Relaxed crystal structures

Ca2Ge3 (P21/m), relaxed in r2SCAN:
{"group": "P2_1/m", "cell": {"a": 5.765, "b": 3.984, "c": 42.368, "beta": 95.75}, "sites": [["Ca", "2e", 0.4063, 0.25, 0.0373], ["Ca", "2e", 0.2193, 0.75, 0.112], ["Ca", "2e", 0.032, 0.25, 0.1866], ["Ca", "2e", 0.8497, 0.75, 0.2613], ["Ca", "2e", 0.6606, 0.25, 0.3353], ["Ca", "2e", 0.2128, 0.75, 0.3635], ["Ca", "2e", 0.0316, 0.25, 0.4361], ["Ca", "2e", 0.5902, 0.75, 0.4635], ["Ge", "2e", 0.8779, 0.25, 0.0071], ["Ge", "2e", 0.9345, 0.25, 0.0673], ["Ge", "2e", 0.691, 0.75, 0.0818], ["Ge", "2e", 0.7476, 0.75, 0.1421], ["Ge", "2e", 0.5038, 0.25, 0.1564], ["Ge", "2e", 0.561, 0.25, 0.2166], ["Ge", "2e", 0.3175, 0.75, 0.2308], ["Ge", "2e", 0.372, 0.75, 0.2913], ["Ge", "2e", 0.1292, 0.25, 0.3076], ["Ge", "2e", 0.7438, 0.75, 0.3914], ["Ge", "2e", 0.5006, 0.25, 0.408], ["Ge", "2e", 0.1229, 0.75, 0.4921]]}
